Relaxed structures from a DFT study of the etch step (*Si)2(*SiF)Si• + HBr(g) → (*Si)2(*SiF)SiBr + H(g) (the dangling bond taking Br from HBr) on Si(100)-(2×1), with one F on each dimer atom

They can include metastable forms and reference structures, such as a clean host or a free molecule. Learned potentials proposed many of the starting structures, and made any amorphous part.

A slab (BrF7H17Si56, net moment 1 μB), relaxed in r2SCAN+rVV10 with the first 32 atoms held:
81
Lattice="10.8715 0 0 0 10.8715 0 0 0 27.5" pbc="T T F"
H 0.806 0.806 6.004
H 6.24 0.804 6
H 1.912 1.912 6.004
H 7.35 1.914 6
H 3.523 3.523 6.004
H 8.957 3.522 6
H 4.63 4.63 6.004
H 10.068 4.632 6
H 0.804 6.24 6
H 6.241 6.241 6.004
H 1.914 7.35 6
H 7.348 7.348 6.004
H 3.522 8.957 6
H 8.959 8.959 6.004
H 4.632 10.068 6
H 10.066 10.066 6.004
Si 0 0 6.927
Si 5.436 0 6.927
Si 2.718 2.718 6.927
Si 8.154 2.718 6.927
Si 0 5.436 6.927
Si 5.436 5.436 6.927
Si 2.718 8.154 6.927
Si 8.154 8.154 6.927
Si 4.077 1.359 8.286
Si 9.513 1.359 8.286
Si 1.359 4.077 8.286
Si 6.795 4.077 8.286
Si 4.077 6.795 8.286
Si 9.513 6.795 8.286
Si 1.359 9.513 8.286
Si 6.795 9.513 8.286
Si 8.131 0.023 9.644
Si 5.449 2.704 9.646
Si 10.853 2.736 9.642
Si 8.178 5.415 9.64
Si 2.699 5.455 9.645
Si 0.019 8.135 9.643
Si 5.418 8.172 9.642
Si 2.739 10.847 9.64
Si 1.36 1.354 10.923
Si 4.073 4.081 10.944
Si 6.8 6.793 10.923
Si 9.51 9.515 10.93
Si 6.79 1.364 11.07
Si 9.515 4.077 11.069
Si 1.359 6.795 11.069
Si 4.077 9.51 11.069
Si 10.868 0.005 12.253
Si 2.706 2.716 12.26
Si 5.437 5.448 12.26
Si 8.149 8.157 12.253
Si 5.427 0.004 12.461
Si 8.149 2.726 12.461
Si 0.003 5.435 12.463
Si 2.718 8.15 12.463
Si 9.567 1.312 13.723
Si 4.011 1.417 13.729
Si 1.417 4.024 13.734
Si 6.736 4.143 13.729
Si 4.129 6.736 13.734
Si 9.452 6.85 13.721
Si 6.842 9.458 13.723
Si 1.303 9.574 13.722
Si 2.206 0.507 14.932
Si 0.496 2.223 14.936
Si 4.921 3.232 14.921
Si 3.234 4.919 14.899
Si 7.647 5.948 14.932
Si 5.931 7.657 14.936
Si 10.354 8.671 14.901
Si 8.646 10.38 14.918
F 2.585 0.104 16.438
F 0.105 2.6 16.444
F 5.328 2.826 16.418
F 8.05 5.569 16.438
F 5.554 8.048 16.444
F 10.73 8.296 16.432
F 8.271 10.754 16.431
H 1.08 7.061 17.4
Br 2.029 6.099 17.858

A slab (BrF7H17Si56, net moment 1 μB), relaxed in r2SCAN+rVV10 with the first 32 atoms held:
81
Lattice="10.8715 0 0 0 10.8715 0 0 0 27.5" pbc="T T F"
H 0.806 0.806 6.004
H 6.24 0.804 6
H 1.912 1.912 6.004
H 7.35 1.914 6
H 3.523 3.523 6.004
H 8.957 3.522 6
H 4.63 4.63 6.004
H 10.068 4.632 6
H 0.804 6.24 6
H 6.241 6.241 6.004
H 1.914 7.35 6
H 7.348 7.348 6.004
H 3.522 8.957 6
H 8.959 8.959 6.004
H 4.632 10.068 6
H 10.066 10.066 6.004
Si 0 0 6.927
Si 5.436 0 6.927
Si 2.718 2.718 6.927
Si 8.154 2.718 6.927
Si 0 5.436 6.927
Si 5.436 5.436 6.927
Si 2.718 8.154 6.927
Si 8.154 8.154 6.927
Si 4.077 1.359 8.286
Si 9.513 1.359 8.286
Si 1.359 4.077 8.286
Si 6.795 4.077 8.286
Si 4.077 6.795 8.286
Si 9.513 6.795 8.286
Si 1.359 9.513 8.286
Si 6.795 9.513 8.286
Si 8.131 0.021 9.643
Si 5.449 2.703 9.645
Si 10.854 2.736 9.642
Si 8.179 5.415 9.642
Si 2.698 5.455 9.645
Si 0.02 8.132 9.642
Si 5.417 8.175 9.641
Si 2.74 10.849 9.641
Si 1.36 1.354 10.925
Si 4.069 4.077 10.942
Si 6.801 6.799 10.922
Si 9.509 9.51 10.925
Si 6.787 1.361 11.068
Si 9.521 4.077 11.07
Si 1.359 6.795 11.072
Si 4.078 9.512 11.072
Si 5.436 5.448 12.249
Si 10.869 10.867 12.245
Si 2.705 2.714 12.268
Si 8.152 8.156 12.256
Si 5.427 0.006 12.467
Si 8.152 2.721 12.45
Si 0.007 5.435 12.471
Si 2.716 8.156 12.464
Si 9.567 1.301 13.706
Si 4.007 1.415 13.743
Si 6.745 4.147 13.709
Si 4.134 6.742 13.728
Si 9.458 6.854 13.727
Si 6.849 9.462 13.725
Si 1.3 9.577 13.724
Si 1.419 4.02 13.751
Si 0.475 2.217 14.939
Si 4.944 3.233 14.909
Si 3.245 4.923 14.908
Si 7.65 5.946 14.925
Si 5.938 7.657 14.928
Si 10.367 8.663 14.925
Si 8.656 10.376 14.922
Si 2.199 0.504 14.952
F 2.595 0.054 16.439
F 10.844 2.607 16.415
F 5.414 2.833 16.4
F 8.03 5.55 16.433
F 5.553 8.039 16.438
F 10.757 8.275 16.432
F 8.269 10.774 16.427
Br 2.539 3.193 17.992
H 3.947 3.036 18.118

A slab (BrF7H17Si56, net moment 1 μB), relaxed in r2SCAN+rVV10 with the first 32 atoms held:
81
Lattice="10.8715 0 0 0 10.8715 0 0 0 27.5" pbc="T T F"
H 0.806 0.806 6.004
H 6.24 0.804 6
H 1.912 1.912 6.004
H 7.35 1.914 6
H 3.523 3.523 6.004
H 8.957 3.522 6
H 4.63 4.63 6.004
H 10.068 4.632 6
H 0.804 6.24 6
H 6.241 6.241 6.004
H 1.914 7.35 6
H 7.348 7.348 6.004
H 3.522 8.957 6
H 8.959 8.959 6.004
H 4.632 10.068 6
H 10.066 10.066 6.004
Si 0 0 6.927
Si 5.436 0 6.927
Si 2.718 2.718 6.927
Si 8.154 2.718 6.927
Si 0 5.436 6.927
Si 5.436 5.436 6.927
Si 2.718 8.154 6.927
Si 8.154 8.154 6.927
Si 4.077 1.359 8.286
Si 9.513 1.359 8.286
Si 1.359 4.077 8.286
Si 6.795 4.077 8.286
Si 4.077 6.795 8.286
Si 9.513 6.795 8.286
Si 1.359 9.513 8.286
Si 6.795 9.513 8.286
Si 8.135 0.021 9.643
Si 5.45 2.705 9.645
Si 10.854 2.732 9.644
Si 8.178 5.415 9.639
Si 2.699 5.457 9.644
Si 0.022 8.134 9.643
Si 5.413 8.174 9.642
Si 2.736 10.848 9.642
Si 1.358 1.35 10.933
Si 4.074 4.084 10.941
Si 6.795 6.793 10.918
Si 9.52 9.518 10.93
Si 6.79 1.361 11.064
Si 9.517 4.077 11.066
Si 1.365 6.8 11.073
Si 4.067 9.506 11.073
Si 8.15 8.156 12.237
Si 2.708 2.721 12.258
Si 5.436 5.451 12.261
Si 0.008 10.863 12.274
Si 5.419 0.006 12.45
Si 8.15 2.722 12.451
Si 0.009 5.437 12.457
Si 2.713 8.153 12.487
Si 9.565 1.314 13.719
Si 4.007 1.416 13.723
Si 1.42 4.03 13.736
Si 6.735 4.132 13.718
Si 9.454 6.852 13.701
Si 6.842 9.464 13.699
Si 4.13 6.734 13.75
Si 1.299 9.561 13.775
Si 2.208 0.52 14.947
Si 0.492 2.228 14.933
Si 4.929 3.219 14.922
Si 3.239 4.915 14.917
Si 7.663 5.931 14.908
Si 5.968 7.648 14.905
Si 10.315 8.666 14.921
Si 8.63 10.388 14.907
F 0.098 2.614 16.439
F 5.351 2.803 16.411
F 8.045 5.566 16.422
F 5.675 8.037 16.449
F 8.231 10.764 16.413
F 2.615 0.196 16.463
F 10.572 8.265 16.456
Br 2.468 7.676 17.159
H 3.884 7.714 17.312

A slab (BrF7H17Si56, net moment 1 μB), relaxed in r2SCAN+rVV10 with the first 32 atoms held:
81
Lattice="10.8715 0 0 0 10.8715 0 0 0 27.5" pbc="T T F"
H 0.806 0.806 6.004
H 6.24 0.804 6
H 1.912 1.912 6.004
H 7.35 1.914 6
H 3.523 3.523 6.004
H 8.957 3.522 6
H 4.63 4.63 6.004
H 10.068 4.632 6
H 0.804 6.24 6
H 6.241 6.241 6.004
H 1.914 7.35 6
H 7.348 7.348 6.004
H 3.522 8.957 6
H 8.959 8.959 6.004
H 4.632 10.068 6
H 10.066 10.066 6.004
Si 0 0 6.927
Si 5.436 0 6.927
Si 2.718 2.718 6.927
Si 8.154 2.718 6.927
Si 0 5.436 6.927
Si 5.436 5.436 6.927
Si 2.718 8.154 6.927
Si 8.154 8.154 6.927
Si 4.077 1.359 8.286
Si 9.513 1.359 8.286
Si 1.359 4.077 8.286
Si 6.795 4.077 8.286
Si 4.077 6.795 8.286
Si 9.513 6.795 8.286
Si 1.359 9.513 8.286
Si 6.795 9.513 8.286
Si 8.133 0.019 9.643
Si 5.449 2.704 9.645
Si 10.851 2.741 9.642
Si 8.177 5.417 9.642
Si 2.696 5.454 9.644
Si 0.019 8.132 9.644
Si 5.421 8.171 9.644
Si 2.739 10.848 9.639
Si 1.36 1.358 10.918
Si 4.07 4.08 10.941
Si 6.804 6.796 10.933
Si 9.508 9.506 10.93
Si 6.793 1.363 11.064
Si 9.519 4.087 11.073
Si 1.354 6.789 11.073
Si 4.077 9.508 11.066
Si 10.869 0.003 12.238
Si 2.703 2.717 12.26
Si 5.433 5.446 12.258
Si 8.162 8.146 12.274
Si 8.148 2.733 12.45
Si 5.432 0.003 12.451
Si 0 5.441 12.487
Si 2.716 8.145 12.457
Si 9.561 1.311 13.7
Si 4.021 1.417 13.718
Si 1.418 4.021 13.748
Si 6.738 4.147 13.723
Si 4.126 6.735 13.735
Si 6.84 9.46 13.718
Si 1.301 9.571 13.703
Si 9.463 6.855 13.774
Si 2.222 0.49 14.909
Si 0.505 2.185 14.907
Si 4.935 3.223 14.921
Si 3.24 4.913 14.908
Si 7.634 5.947 14.946
Si 5.926 7.663 14.932
Si 10.359 8.708 14.924
Si 8.637 10.394 14.908
F 2.592 0.107 16.422
F 0.116 2.482 16.449
F 5.348 2.805 16.412
F 5.541 8.057 16.438
F 8.261 10.792 16.414
F 7.961 5.541 16.462
F 10.757 8.455 16.46
Br 0.49 5.687 17.181
H 0.426 4.272 17.33

A slab (BrF7H16Si56), relaxed in r2SCAN+rVV10 with the first 32 atoms held:
80
Lattice="10.8715 0 0 0 10.8715 0 0 0 27.5" pbc="T T F"
H 0.806 0.806 6.004
H 6.24 0.804 6
H 1.912 1.912 6.004
H 7.35 1.914 6
H 3.523 3.523 6.004
H 8.957 3.522 6
H 4.63 4.63 6.004
H 10.068 4.632 6
H 0.804 6.24 6
H 6.241 6.241 6.004
H 1.914 7.35 6
H 7.348 7.348 6.004
H 3.522 8.957 6
H 8.959 8.959 6.004
H 4.632 10.068 6
H 10.066 10.066 6.004
Si 0 0 6.927
Si 5.436 0 6.927
Si 2.718 2.718 6.927
Si 8.154 2.718 6.927
Si 0 5.436 6.927
Si 5.436 5.436 6.927
Si 2.718 8.154 6.927
Si 8.154 8.154 6.927
Si 4.077 1.359 8.286
Si 9.513 1.359 8.286
Si 1.359 4.077 8.286
Si 6.795 4.077 8.286
Si 4.077 6.795 8.286
Si 9.513 6.795 8.286
Si 1.359 9.513 8.286
Si 6.795 9.513 8.286
Si 8.134 0.02 9.644
Si 5.455 2.698 9.642
Si 10.851 2.738 9.643
Si 8.175 5.416 9.641
Si 2.698 5.456 9.643
Si 0.019 8.135 9.643
Si 5.416 8.174 9.643
Si 2.738 10.85 9.641
Si 1.357 1.355 10.926
Si 4.076 4.076 10.929
Si 6.798 6.796 10.927
Si 9.512 9.513 10.932
Si 6.793 1.36 11.07
Si 9.511 4.077 11.071
Si 1.357 6.795 11.069
Si 4.076 9.513 11.071
Si -0.001 0 12.26
Si 2.714 2.714 12.25
Si 5.439 5.438 12.251
Si 8.153 8.154 12.26
Si 5.433 0.004 12.463
Si 8.15 2.72 12.464
Si 10.87 5.438 12.462
Si 2.715 8.154 12.461
Si 9.568 1.305 13.728
Si 4.015 1.419 13.728
Si 1.415 4.017 13.718
Si 6.734 4.138 13.73
Si 4.135 6.738 13.718
Si 9.455 6.85 13.732
Si 6.847 9.457 13.728
Si 1.302 9.569 13.732
Si 2.211 0.506 14.933
Si 0.5 2.221 14.934
Si 4.919 3.233 14.93
Si 3.209 4.944 14.923
Si 7.647 5.942 14.935
Si 5.932 7.652 14.933
Si 10.367 8.658 14.935
Si 8.655 10.37 14.93
F 2.603 0.118 16.437
F 0.106 2.61 16.437
F 5.303 2.848 16.436
F 8.036 5.551 16.439
F 5.541 8.045 16.436
F 10.75 8.272 16.442
F 8.264 10.759 16.434
Br 2.646 5.506 16.999
